Relaxed surfaces of Zr2Ni6Rh (C2/m)

Miller indices refer to the conventional cell with roughly a = 4.7 Å, b = 8.5 Å, c = 6.3 Å, beta = 105.8°. A slab's termination, or an adsorbate's site, needn't be the most stable one. Unless it was free, the lattice is the bulk crystal's, which may come from another functional.

A (010) slab (18 Ni, 3 Rh and 6 Zr atoms, net moment 2.8 μB), relaxed in r2SCAN with the first 9 atoms held:
27
Lattice="4.6352 0 0 1.7752 6.0417 0 0 0 26.2672" pbc="T T F"
Rh 2.318 0 11.736
Zr 4.602 1.667 11.736
Zr 1.808 4.374 11.736
Ni 2.331 2.093 13.175
Ni 4.079 3.948 13.175
Ni 1.159 0 13.853
Ni 3.476 0 13.853
Ni 4.649 2.093 14.532
Ni 1.762 3.948 14.532
Rh 0 0 7.34
Zr 2.255 1.617 7.777
Zr 4.155 4.425 7.777
Ni 4.622 2.095 8.912
Ni 1.788 3.947 8.912
Ni 3.488 0.007 9.574
Ni 2.923 6.034 9.574
Ni 2.316 2.097 10.337
Ni 4.095 3.944 10.337
Zr 2.304 1.649 15.9
Zr 4.107 4.393 15.9
Rh 0 0 16.013
Ni 4.723 2.054 17.47
Ni 1.688 3.988 17.47
Ni 1.178 0.022 18.128
Ni 5.232 6.019 18.128
Ni 2.44 2.051 18.424
Ni 3.97 3.991 18.424

A (130) slab (60 Ni, 10 Rh and 20 Zr atoms, net moment 9.6 μB), relaxed in r2SCAN:
90
Lattice="8.1414 0 0 3.032 12.2237 0 0 0 26.919" pbc="T T F"
Rh 0.4 0.051 7.582
Ni 3.701 0.152 7.591
Ni 6.045 0.227 8.505
Ni 4.726 2.334 8.485
Ni 7.356 2.26 8.556
Ni 6.284 8.528 8.557
Zr 1.898 1.834 8.665
Ni 7.565 6.356 8.724
Zr 3.381 8.052 8.701
Ni 8.8 8.431 8.667
Ni 7.735 10.449 8.945
Ni 10.323 10.418 9.026
Ni 6.244 4.229 9.089
Ni 8.775 4.273 9.075
Zr 5.003 10.862 9.12
Zr 3.49 4.648 9.193
Rh 5.366 6.492 9.627
Ni 9.633 6.448 9.653
Rh 4.043 0.415 9.921
Ni 7.922 0.393 9.909
Ni 8.66 2.654 10.823
Ni 4.71 8.751 10.832
Ni 10.18 8.773 10.764
Zr 5.904 2.215 10.888
Ni 3.22 2.632 10.917
Zr 7.38 8.33 10.858
Ni 1.86 0.568 11.069
Ni 3.371 6.679 11.063
Ni 1.98 4.609 11.348
Zr 7.435 5.058 11.34
Ni 4.704 4.618 11.44
Ni 3.507 10.723 11.378
Zr 8.976 11.167 11.369
Ni 6.226 10.752 11.467
Ni 5.395 6.839 12.164
Rh 9.387 6.85 12.158
Ni 3.819 0.738 12.344
Rh 7.94 0.748 12.327
Ni 6.007 9.095 13.133
Zr 1.743 2.55 13.234
Ni 4.501 2.98 13.185
Ni 7.191 2.983 13.214
Zr 3.242 8.657 13.195
Ni 8.696 9.104 13.153
Ni 7.337 7.028 13.44
Ni 5.831 0.906 13.479
Ni 5.976 4.951 13.705
Ni 8.667 4.953 13.734
Zr 3.283 5.384 13.685
Zr 4.816 11.501 13.724
Ni 7.503 11.054 13.766
Ni 10.193 11.063 13.786
Rh 5.227 7.186 14.592
Ni 9.348 7.196 14.575
Rh 3.78 1.084 14.761
Ni 7.772 1.094 14.755
Ni 8.464 3.316 15.479
Zr 7.223 8.99 15.55
Ni 4.551 9.435 15.541
Ni 9.974 9.405 15.452
Zr 5.732 2.876 15.579
Ni 3.046 3.325 15.571
Ni 3.166 7.365 15.85
Ni 1.655 1.254 15.856
Ni 1.806 5.302 16.002
Zr 7.263 5.719 16.031
Ni 4.507 5.28 16.096
Ni 3.348 11.406 16.087
Zr 8.819 11.828 16.061
Ni 6.02 11.385 16.155
Ni 5.245 7.541 17.01
Rh 9.124 7.519 16.998
Rh 7.802 1.441 17.292
Ni 3.534 1.486 17.266
Zr 1.536 3.286 17.726
Ni 4.392 3.661 17.844
Ni 6.924 3.704 17.83
Zr 3.055 9.295 17.799
Ni 5.877 9.739 17.893
Ni 8.464 9.708 17.974
Ni 5.602 1.578 18.195
Zr 4.677 12.106 18.218
Zr 3.128 6.1 18.254
Ni 7.399 11.726 18.252
Ni 8.441 5.6 18.434
Ni 5.811 5.674 18.363
Ni 7.122 7.707 18.414
Ni 9.915 11.629 18.362
Ni 9.466 7.782 19.328
Rh 4.626 7.882 19.337

A (20-1) slab (30 Ni, 5 Rh and 10 Zr atoms, net moment 5 μB), relaxed in r2SCAN with the first 18 atoms held:
45
Lattice="7.3984 0 0 2.5486 6.9455 0 0 0 25.5879" pbc="T T F"
Ni 6.441 1.914 11.163
Ni 4.016 5.387 11.163
Ni 2.872 0.25 12.117
Ni 1.224 2.611 12.117
Zr 6.677 4.662 12.201
Rh 0.34 0.237 12.317
Zr 3.95 2.758 12.433
Ni 5.206 0.225 12.518
Ni 2.004 4.81 12.518
Ni 6.611 2.033 13.471
Ni 4.186 5.506 13.471
Ni 8.016 3.841 14.425
Ni 6.368 6.202 14.425
Zr 1.874 1.308 14.509
Rh 5.483 3.829 14.625
Zr 9.093 6.349 14.742
Ni 4.599 1.456 14.826
Ni 2.951 3.816 14.826
Rh 0.067 0.046 7.729
Ni 2.563 0.232 7.825
Ni 1.1 2.326 7.825
Zr 6.511 4.546 7.781
Zr 3.679 2.569 7.991
Ni 9.051 4.683 8.049
Ni 7.515 6.884 8.049
Ni 6.261 1.873 8.676
Ni 3.916 5.233 8.676
Ni 7.681 3.632 9.854
Ni 6.056 5.96 9.854
Zr 1.523 1.063 9.971
Rh 5.168 3.609 10.01
Ni 4.266 1.245 10.18
Ni 2.638 3.576 10.18
Zr 8.793 6.14 10.16
Ni 6.832 2.121 15.775
Ni 4.345 5.683 15.775
Ni 3.24 0.46 16.675
Ni 1.548 2.884 16.675
Zr 6.981 4.875 16.754
Ni 5.645 0.396 16.973
Zr 4.223 2.949 16.957
Ni 2.317 5.163 16.973
Rh 0.741 0.517 17.149
Ni 6.751 2.526 17.993
Ni 4.697 5.468 17.993

A (001) slab (12 Ni, 2 Rh and 4 Zr atoms, net moment 3.6 μB), relaxed in r2SCAN:
18
Lattice="4.6352 0 0 2.3176 4.2356 0 0 0 25.2284" pbc="T T F"
Ni 2.873 1.588 7.57
Ni 5.191 2.648 7.57
Zr 0.562 0 7.952
Rh 2.81 0 9.517
Ni 4.089 2.047 9.625
Ni 1.771 2.188 9.625
Zr 0.607 0 11.279
Ni 2.884 1.413 11.683
Ni 5.201 2.822 11.683
Ni 1.062 1.413 13.545
Ni 3.379 2.822 13.545
Zr 3.338 0 13.95
Ni 4.491 2.047 15.603
Ni 2.174 2.188 15.603
Rh 1.135 0 15.711
Zr 3.383 0 17.276
Ni 1.072 1.588 17.658
Ni 3.389 2.648 17.658

A (100) slab (60 Ni, 10 Rh and 20 Zr atoms, net moment 11.4 μB), relaxed in r2SCAN:
90
Lattice="6.297 0 0 0 16.9423 0 0 0 26.1181" pbc="T T F"
Rh 0.101 16.93 7.561
Zr 1.734 4.229 8.246
Zr 1.725 12.712 8.266
Ni 2.006 1.275 8.445
Ni 1.941 7.257 8.419
Ni 1.941 9.733 8.433
Ni 2.001 15.627 8.446
Ni 6.011 2.099 8.551
Ni 5.976 6.694 8.621
Ni 5.997 14.839 8.591
Ni 5.968 10.267 8.654
Ni 3.681 2.824 9.145
Ni 3.642 5.757 9.167
Ni 3.637 11.219 9.219
Ni 3.674 14.095 9.196
Zr 4.181 16.925 9.196
Zr 4.088 8.489 9.343
Rh 5.671 4.344 9.443
Rh 5.675 12.601 9.461
Ni 1.381 2.894 10.314
Ni 1.376 5.657 10.31
Zr 0.931 16.918 10.314
Zr 0.929 8.491 10.393
Ni 1.372 11.315 10.36
Ni 1.376 14.025 10.358
Ni 5.36 2.219 10.775
Ni 5.347 6.342 10.835
Ni 5.357 14.679 10.827
Ni 5.348 10.645 10.883
Ni 3.008 1.445 11.263
Ni 3.009 15.465 11.312
Zr 3.435 4.256 11.396
Ni 2.99 7.05 11.395
Ni 2.992 9.925 11.438
Zr 3.427 12.689 11.476
Rh 4.999 16.924 11.837
Rh 4.991 8.49 11.996
Zr 0.275 4.249 12.41
Ni 0.691 1.436 12.516
Zr 0.275 12.697 12.514
Ni 0.693 7.037 12.592
Ni 0.694 9.925 12.631
Ni 0.691 15.486 12.555
Ni 4.655 2.089 12.998
Ni 4.664 6.353 13.059
Ni 4.673 10.618 13.12
Ni 4.664 14.825 13.059
Ni 2.336 2.781 13.488
Ni 2.337 5.67 13.527
Zr 2.756 0.01 13.604
Ni 2.339 11.271 13.602
Ni 2.339 14.163 13.563
Zr 2.755 8.458 13.708
Rh 4.337 4.217 14.122
Rh 4.328 12.725 14.281
Zr 5.9 0.018 14.642
Ni 0.038 2.782 14.68
Ni 0.041 5.657 14.723
Zr 5.893 8.451 14.722
Ni 0.021 14.184 14.806
Ni 0.023 11.262 14.856
Ni 3.98 2.062 15.235
Ni 3.981 6.365 15.284
Ni 3.967 10.487 15.343
Ni 3.97 14.97 15.291
Zr 2.101 4.215 15.725
Ni 1.658 1.392 15.758
Ni 1.655 7.05 15.808
Ni 1.65 9.813 15.804
Zr 2.1 12.731 15.804
Ni 1.654 15.624 15.76
Rh 3.652 0.105 16.657
Rh 3.657 8.363 16.675
Zr 5.239 4.218 16.775
Ni 5.691 1.488 16.899
Zr 5.147 12.724 16.922
Ni 5.654 15.554 16.922
Ni 5.685 6.95 16.951
Ni 5.647 9.882 16.973
Ni 3.359 2.44 17.465
Ni 3.351 6.013 17.497
Ni 3.331 14.81 17.528
Ni 3.316 10.608 17.567
Ni 1.09 2.973 17.685
Ni 1.089 5.45 17.7
Ni 1.024 11.432 17.674
Ni 1.029 14.022 17.672
Zr 1.296 8.478 17.872
Zr 1.305 16.937 17.852
Rh 2.929 12.719 18.557

A (110) slab (36 Ni, 6 Rh and 12 Zr atoms, net moment 4.6 μB), relaxed in r2SCAN:
54
Lattice="4.8282 0 0 1.7042 12.4782 0 0 0 26.8128" pbc="T T F"
Ni 2.976 12.035 7.526
Zr 3.792 1.045 8.224
Zr 4.628 7.477 8.295
Ni 2.962 9.533 8.476
Ni 2.235 3.232 8.554
Rh 3.464 5.236 9.308
Ni 1.385 1.136 9.402
Ni 1.088 5.256 9.364
Ni 2.253 7.408 9.375
Rh 4.337 11.399 9.388
Ni 1.936 11.452 9.525
Ni 4.735 3.047 9.554
Ni 5.645 9.269 9.741
Ni 3.843 0.823 10.703
Ni 4.738 7.076 10.695
Zr 2.393 3.101 11.017
Zr 3.254 9.345 11.07
Ni 4.755 4.72 11.333
Ni 5.593 10.954 11.469
Zr 1.482 0.055 11.928
Zr 2.354 6.293 11.858
Ni 4.825 2.348 12.198
Ni 5.672 8.585 12.274
Ni 4.807 6.414 13.215
Ni 3.953 0.17 13.273
Rh 1.23 4.221 13.353
Ni 3.651 4.217 13.351
Ni 2.484 2.009 13.54
Rh 2.083 10.436 13.46
Ni 4.49 10.44 13.462
Ni 3.334 8.243 13.598
Ni 2.469 6.073 14.539
Ni 3.316 12.31 14.615
Zr 4.954 2.124 14.885
Zr 5.787 8.364 14.955
Ni 2.548 3.704 15.344
Ni 3.386 9.937 15.48
Zr 4.887 5.313 15.742
Zr 5.748 11.557 15.795
Ni 2.594 1.356 16.11
Ni 3.403 7.581 16.118
Ni 2.496 5.389 17.072
Ni 1.376 3.206 17.288
Ni 3.406 11.611 17.259
Ni 0.223 1.043 17.411
Rh 3.804 3.259 17.424
Ni 1.06 7.249 17.438
Ni 2.225 9.402 17.449
Rh 4.677 9.422 17.505
Ni 5.179 5.125 18.337
Ni 5.906 11.426 18.259
Zr 3.513 7.18 18.518
Zr 2.645 1.134 18.589
Ni 5.165 2.622 19.287

A (26-1) slab (54 Ni, 9 Rh and 18 Zr atoms, net moment 9 μB), relaxed in r2SCAN:
81
Lattice="8.1414 0 0 -0.9265 12.0965 0 0 0 24.8918" pbc="T T F"
Ni 2.293 0.228 7.679
Ni 2.218 6.261 7.66
Rh 5.573 6.338 7.654
Ni 1.036 2.242 7.776
Ni 3.46 2.497 7.844
Zr 6.417 2.095 7.877
Ni 2.676 10.202 7.955
Ni 0.153 10.278 8.029
Zr 5.551 10.73 7.988
Rh 4.487 0.358 8.605
Ni -0.118 6.314 8.627
Ni 1.233 8.352 8.622
Ni 0.255 0.288 8.69
Ni 6.779 8.429 8.724
Ni 1.25 4.252 8.861
Zr 3.969 7.999 8.918
Ni 6.688 4.343 8.996
Zr 4.024 4.764 9.027
Ni 6.492 0.407 10.033
Ni 5.175 2.495 9.997
Ni 7.884 2.501 9.956
Rh 1.894 6.412 10.021
Ni 6.126 6.455 10.014
Zr 2.426 2.045 10.079
Ni 4.22 10.429 10.179
Ni 6.896 10.377 10.155
Zr 1.562 10.83 10.166
Ni 5.425 8.595 11.132
Rh 0.447 0.436 11.228
Ni 4.494 0.458 11.192
Ni 4.063 6.491 11.216
Zr -0.034 8.128 11.16
Ni 2.742 8.574 11.196
Zr 0.027 4.842 11.305
Ni 2.727 4.42 11.426
Ni 5.404 4.409 11.377
Ni 3.914 2.595 12.336
Ni 2.54 0.506 12.446
Zr 6.593 2.16 12.389
Ni 1.179 2.596 12.369
Ni 2.077 6.555 12.446
Rh 6.147 6.555 12.446
Ni 2.974 10.513 12.522
Zr 5.702 10.949 12.503
Ni 0.239 10.514 12.556
Ni 1.427 8.69 13.466
Ni 6.891 8.7 13.515
Zr 4.127 8.268 13.587
Ni 0.586 0.555 13.7
Rh 4.633 0.576 13.664
Ni 1.412 4.536 13.696
Zr 4.188 4.981 13.732
Ni 0.09 6.619 13.676
Ni 6.87 4.514 13.76
Zr 2.592 2.28 14.726
Ni -0.067 2.68 14.713
Ni 5.399 2.732 14.737
Zr 1.727 11.064 14.812
Ni 6.729 0.605 14.859
Rh 2.26 6.697 14.871
Ni 6.169 6.654 14.877
Ni 4.411 10.609 14.936
Ni 7.12 10.615 14.894
Zr 0.13 8.346 15.865
Ni 5.607 8.766 15.896
Zr 0.185 5.11 15.974
Ni 2.903 8.857 16.031
Ni 4.825 0.725 16.202
Ni 5.516 4.68 16.168
Rh 0.593 0.655 16.287
Ni 2.921 4.757 16.27
Ni 4.272 6.795 16.265
Zr 6.744 2.379 16.904
Ni 4.001 2.832 16.863
Ni 1.478 2.908 16.937
Ni 0.693 10.612 17.048
Zr 5.877 11.014 17.015
Ni 3.118 10.868 17.116
Ni 2.787 0.785 17.213
Ni 1.935 6.849 17.232
Rh 6.722 6.771 17.238

A (11-1) slab (18 Ni, 3 Rh and 6 Zr atoms, net moment 3.9 μB), relaxed in r2SCAN with the first 9 atoms held:
27
Lattice="4.8282 0 0 -1.3729 6.5419 0 0 0 25.1764" pbc="T T F"
Ni 3.872 3.753 11.255
Ni 0.189 1.56 11.431
Rh 2.603 1.56 11.431
Ni -0.039 5.908 11.606
Zr 1.475 3.89 12.696
Ni 2.487 6.438 12.883
Ni 3.905 2.339 13.309
Ni -0.878 4.783 13.734
Zr 1.507 0.789 13.921
Ni 2.362 0.003 7.664
Rh 4.73 0.087 7.684
Ni 1.331 2.23 7.741
Ni 2.183 4.416 8.052
Zr 3.73 2.317 8.968
Ni -0.169 4.839 8.994
Ni 1.301 0.722 9.562
Ni 1.333 3.259 10.012
Zr 2.365 5.809 10.183
Ni 1.592 5.278 14.971
Ni 2.711 3.098 15.177
Ni 3.943 0.893 15.312
Rh 0.302 3.156 15.317
Zr -0.855 5.393 16.392
Ni 1.526 1.414 16.567
Ni 1.792 3.885 17.192
Ni 1.615 6.209 17.225
Zr 3.898 2.153 17.48

A (13-1) slab (60 Ni, 10 Rh and 20 Zr atoms, net moment 11.5 μB), relaxed in r2SCAN:
90
Lattice="8.1414 0 0 3.2563 12.4444 0 0 0 26.7076" pbc="T T F"
Rh 7.606 11.748 7.571
Ni 10.875 11.732 7.581
Ni 6.388 3.128 8.435
Ni 8.813 3.362 8.434
Ni 3.878 9.464 8.403
Ni 6.381 9.604 8.385
Zr 3.441 3.511 8.53
Zr 9.162 9.888 8.488
Ni 5.113 11.633 8.522
Ni 7.581 5.38 8.727
Ni 0.523 1.164 9.131
Zr 5.883 0.653 9.176
Ni 3.183 1.077 9.239
Zr 3.419 6.956 9.201
Ni 6.262 7.429 9.217
Ni 8.835 7.338 9.312
Ni 1.512 5.147 9.628
Rh 5.364 5.091 9.554
Rh 3.101 11.282 9.873
Ni 7.012 11.286 9.895
Ni 1.992 2.723 10.5
Ni 4.691 2.713 10.53
Ni 10.411 8.949 10.559
Ni 7.716 8.969 10.568
Zr 7.445 3.144 10.706
Zr 5.027 9.373 10.749
Ni 3.38 4.764 10.973
Ni 9.08 10.996 11.003
Zr 1.713 0.164 11.426
Zr 7.384 6.382 11.399
Ni 4.478 0.575 11.545
Ni 2.049 6.803 11.497
Ni 4.717 6.787 11.487
Ni 7.175 0.539 11.591
Rh 1.262 4.518 12.092
Ni 5.395 4.513 12.059
Ni 2.904 10.684 12.242
Rh 7.025 10.705 12.269
Ni 5.977 2.174 12.812
Ni 8.683 2.168 12.858
Ni 3.561 8.37 12.874
Ni 6.266 8.385 12.913
Zr 3.287 2.596 12.961
Zr 9.016 8.804 13.002
Ni 7.334 4.213 13.324
Ni 4.906 10.417 13.383
Zr 3.224 5.826 13.706
Zr 8.954 12.034 13.746
Ni 0.301 0.018 13.849
Ni 5.975 6.245 13.795
Ni 8.68 6.259 13.834
Ni 3.007 0.011 13.895
Rh 5.216 3.925 14.439
Ni 1.195 3.946 14.465
Rh 2.837 10.112 14.616
Ni 6.846 10.117 14.649
Ni 1.809 1.647 15.117
Ni 4.506 1.611 15.163
Ni 2.05 7.827 15.21
Ni 7.524 7.843 15.22
Zr 7.272 2.021 15.282
Zr 4.857 8.248 15.308
Ni 3.161 3.634 15.705
Ni 8.861 9.866 15.734
Zr 7.214 5.257 15.959
Zr 4.796 11.486 16.002
Ni 1.83 5.681 16.149
Ni 4.525 5.661 16.139
Ni 7.55 11.916 16.178
Ni 10.248 11.907 16.208
Rh 0.998 3.348 16.835
Ni 5.229 3.344 16.813
Ni 2.587 9.483 17.08
Rh 6.876 9.539 17.154
Ni 3.406 7.292 17.396
Ni 5.801 1.108 17.468
Zr 3.102 1.532 17.531
Ni 5.979 7.201 17.49
Zr 8.821 7.674 17.507
Ni 0.32 1.022 17.577
Ni 4.66 9.25 17.98
Ni 7.128 2.997 18.185
Zr 3.078 4.741 18.22
Zr 8.8 11.119 18.178
Ni 5.86 5.026 18.322
Ni 8.363 5.166 18.305
Ni 3.428 11.267 18.273
Ni 5.852 11.502 18.273
Ni 1.366 2.898 19.126
Rh 4.635 2.882 19.137

A (021) slab (36 Ni, 6 Rh and 12 Zr atoms, net moment 7.8 μB), relaxed in r2SCAN:
54
Lattice="4.6352 0 0 -1.0849 14.7569 0 0 0 25.4046" pbc="T T F"
Ni 3.255 1.087 7.429
Ni 0.881 1.228 7.61
Ni 3.333 14.032 8.371
Zr -0.002 3.897 8.513
Ni 3.845 6.754 8.46
Zr -0.508 11.413 8.557
Rh 1.822 9.788 9.042
Rh 2.305 2.499 9.089
Ni 1.071 14.648 9.172
Ni 2.338 5.09 9.324
Ni 1.629 7.311 9.332
Ni 1.817 12.425 9.338
Zr -0.022 1.147 10.224
Zr -0.55 8.559 10.283
Ni 0.037 5.779 10.367
Ni -0.481 13.183 10.411
Ni 3.474 3.655 10.935
Ni 0.647 10.988 10.92
Ni 2.936 11.01 10.918
Ni 1.16 3.653 10.958
Ni 2.29 1.558 11.595
Ni 1.766 8.922 11.588
Zr 2.293 6.252 11.793
Zr 1.767 13.628 11.804
Ni 0.581 0.023 12.68
Ni -0.039 2.324 12.724
Rh -0.018 4.878 12.715
Ni 0.022 7.399 12.677
Ni -0.565 9.705 12.727
Rh -0.525 12.226 12.689
Zr 2.325 3.476 13.6
Zr 1.8 10.853 13.612
Ni 2.887 0.789 13.809
Ni 2.327 8.182 13.817
Ni 2.933 13.451 14.447
Ni 1.156 6.095 14.487
Ni 3.446 6.116 14.485
Ni 0.619 13.449 14.47
Ni -0.062 3.921 14.994
Ni -0.58 11.325 15.038
Zr 0.007 8.545 15.121
Zr 0.565 1.2 15.18
Ni 2.276 4.679 16.067
Ni 2.464 9.794 16.073
Ni 1.754 12.014 16.081
Ni 3.022 2.456 16.233
Rh 1.788 14.605 16.315
Rh 2.271 7.317 16.363
Zr -0.035 5.691 16.847
Ni 0.248 10.35 16.945
Zr -0.54 13.207 16.891
Ni 0.759 3.072 17.034
Ni 4.297 1.12 17.794
Ni 1.923 1.26 17.975

A (011) slab (60 Ni, 10 Rh and 20 Zr atoms, net moment 16 μB), relaxed in r2SCAN:
90
Lattice="4.6352 0 0 -1.0849 20.8098 0 0 0 27.297" pbc="T T F"
Rh -1.012 20.44 7.637
Ni 0.817 17.629 7.813
Ni 3.909 7.202 7.861
Ni 3.134 18.112 8.131
Ni 1.752 8.154 8.581
Ni 1.136 1.634 8.75
Ni 3.497 1.622 8.727
Zr 0.013 4.595 8.782
Ni 0.636 12.012 8.791
Ni 2.882 12.015 8.768
Zr 1.79 15.03 8.763
Zr 1.271 19.952 8.902
Zr 4.112 9.561 8.994
Ni 2.32 5.978 9.163
Ni -0.542 16.316 9.208
Rh 2.326 3.468 9.767
Rh -0.563 13.839 9.769
Ni 1.744 17.359 9.943
Ni 0.052 7.007 9.968
Ni 1.775 10.33 10.03
Ni 4.625 0.022 10.103
Ni 2.324 1.138 10.859
Ni -0.546 11.513 10.873
Zr 2.317 7.899 11.145
Zr -0.608 18.312 11.064
Ni 1.184 5.155 11.188
Ni 3.497 5.158 11.154
Ni 0.616 15.511 11.174
Ni 2.935 15.531 11.195
Zr 0.047 2.536 11.287
Zr 1.809 12.922 11.299
Ni 1.762 19.699 11.536
Ni 0.022 9.297 11.586
Ni 0.575 0.004 12.338
Ni 2.348 10.414 12.344
Rh 0.013 6.879 12.449
Rh 1.755 17.286 12.41
Ni 2.334 3.398 12.464
Ni -0.535 13.779 12.468
Ni -0.027 4.496 13.283
Ni 1.754 14.909 13.296
Zr 2.841 0.932 13.512
Zr -0.017 11.323 13.549
Ni 0.603 19.028 13.623
Ni 2.923 19.025 13.62
Ni 1.17 8.621 13.677
Ni 3.49 8.619 13.674
Zr -0.525 16.324 13.748
Zr 2.337 5.905 13.785
Ni 0.569 2.341 14.014
Ni 2.339 12.738 14.001
Ni 2.843 3.439 14.833
Ni -0.007 13.868 14.829
Rh -0.556 20.767 14.849
Rh 2.338 10.361 14.887
Ni -0.032 6.833 14.959
Ni 1.745 17.233 14.953
Ni -0.564 18.35 15.711
Ni 2.331 7.948 15.761
Zr 0.496 4.302 16.01
Zr 2.284 14.725 15.998
Ni 1.681 1.679 16.144
Ni 3.994 1.682 16.109
Ni 1.158 12.116 16.102
Ni 3.476 12.136 16.123
Zr 0.065 9.335 16.233
Zr 1.776 19.748 16.152
Ni 2.854 5.699 16.438
Ni 0.003 16.134 16.424
Ni 0.553 6.815 17.194
Ni 2.318 17.317 17.267
Ni -0.594 20.64 17.329
Ni 2.349 10.288 17.354
Rh 2.852 3.369 17.53
Rh 0.021 13.808 17.528
Ni 2.858 0.859 18.134
Ni -0.001 11.331 18.089
Zr -0.02 18.086 18.303
Zr 2.822 7.695 18.395
Zr 0.53 2.242 18.515
Ni 4.042 5.203 18.547
Zr 2.303 12.617 18.534
Ni 1.211 15.632 18.529
Ni 3.457 15.635 18.506
Ni 1.681 5.215 18.57
Ni 2.341 19.493 18.716
Ni 0.959 9.535 19.166
Ni 0.184 20.445 19.437
Ni 3.276 10.018 19.484
Rh 0.47 7.207 19.66

A (111) slab (48 Ni, 8 Rh and 16 Zr atoms, net moment 13.4 μB), relaxed in r2SCAN:
72
Lattice="4.8282 0 0 1.326 16.5077 0 0 0 26.9058" pbc="T T F"
Ni 2.563 15.356 7.568
Ni 1.152 1.069 8.152
Ni 2.113 3.315 8.231
Ni 4.153 9.326 8.219
Ni 5.208 11.547 8.245
Zr 5.023 16.236 8.742
Zr 1.936 7.987 8.823
Rh 3.923 13.692 8.828
Rh 0.847 5.459 8.874
Ni 3.311 5.486 8.982
Ni 1.538 13.713 8.954
Zr 4.587 2.915 9.426
Zr 2.84 11.165 9.44
Ni 4.44 7.469 9.873
Ni 2.699 15.681 9.962
Ni 2.267 1.611 10.07
Ni 5.331 9.854 10.092
Ni 2.137 4.128 10.44
Ni 5.213 12.369 10.455
Ni 2.086 6.538 10.902
Ni 5.159 14.783 10.871
Ni 4.704 0.706 11.026
Ni 2.961 8.947 11.06
Zr 4.554 5.305 11.619
Zr 2.809 13.548 11.634
Ni 1.049 2.719 11.955
Rh 3.464 2.744 11.962
Rh 1.713 10.988 11.98
Ni 4.126 10.966 11.983
Zr 2.372 0.118 12.305
Zr 5.454 8.365 12.332
Ni 2.188 4.737 12.856
Ni 5.271 12.988 12.863
Ni 3.04 7.118 13.007
Ni 1.279 15.378 12.982
Ni 4.76 1.331 13.442
Ni 3.003 9.578 13.464
Ni 4.723 3.791 13.899
Ni 2.982 12.039 13.923
Ni 0.746 6.172 14.05
Ni 3.818 14.429 14.042
Zr 2.309 2.544 14.574
Zr 5.391 10.791 14.601
Rh 4.299 8.165 14.944
Rh 2.548 16.428 14.926
Ni 4.962 16.451 14.923
Ni 1.885 8.19 14.95
Zr 3.208 5.605 15.287
Zr 1.451 13.869 15.272
Ni 4.802 1.962 15.846
Ni 3.058 10.204 15.88
Ni 0.849 4.371 16.004
Ni 3.929 12.634 16.034
Ni 0.797 6.781 16.466
Ni 3.876 15.048 16.451
Ni 2.431 1.055 16.814
Ni 5.495 9.299 16.836
Ni 1.561 11.736 16.944
Ni 3.322 3.44 17.033
Zr 3.176 7.994 17.48
Zr 1.42 16.252 17.466
Ni 4.452 5.423 17.924
Rh 2.088 5.451 18.032
Ni 2.722 13.704 17.952
Zr 0.998 2.922 18.083
Rh 5.166 13.725 18.078
Zr 4.066 11.181 18.164
Ni 3.609 1.583 18.687
Ni 0.821 7.594 18.675
Ni 3.881 15.87 18.661
Ni 1.783 9.84 18.753
Ni 1.698 12.061 19.338

A (11-2) slab (24 Ni, 4 Rh and 8 Zr atoms, net moment 5.9 μB), relaxed in r2SCAN with the first 14 atoms held:
36
Lattice="4.8282 0 0 1.2303 8.9295 0 0 0 26.2987" pbc="T T F"
Zr 1.507 3.342 11.459
Ni 2.792 5.989 11.627
Rh 5.206 5.989 11.627
Zr 4.078 8.635 11.795
Ni 0.495 0.952 12.361
Ni 3.937 4.072 12.709
Ni 1.68 7.486 13.002
Ni 3.02 1.97 13.296
Ni 1.635 5.09 13.644
Zr 4.11 6.336 14.21
Rh 1.751 0.053 14.378
Ni 4.165 0.053 14.378
Zr 0.623 2.7 14.546
Ni 3.098 3.946 15.112
Ni 1.291 1.313 7.576
Ni 2.499 8.117 8.376
Zr 3.767 0.416 8.74
Ni 4.952 2.899 8.878
Rh 2.515 3.048 8.858
Zr 1.593 5.698 9.157
Ni 4.022 6.967 9.696
Ni 1.371 1.109 9.975
Ni 3.932 4.522 10.164
Ni 1.603 7.938 10.578
Ni 3.839 2.097 10.869
Ni 1.73 7.029 15.446
Ni 3.042 1.587 15.734
Ni 0.753 4.959 16.099
Ni 4.217 8.004 16.359
Zr 0.579 0.371 16.903
Ni 1.902 3.043 17.131
Rh 4.368 3.003 17.201
Zr 3.177 5.553 17.208
Ni 0.983 6.994 17.789
Ni 2.992 0.989 17.991
Ni 3.288 7.762 18.488
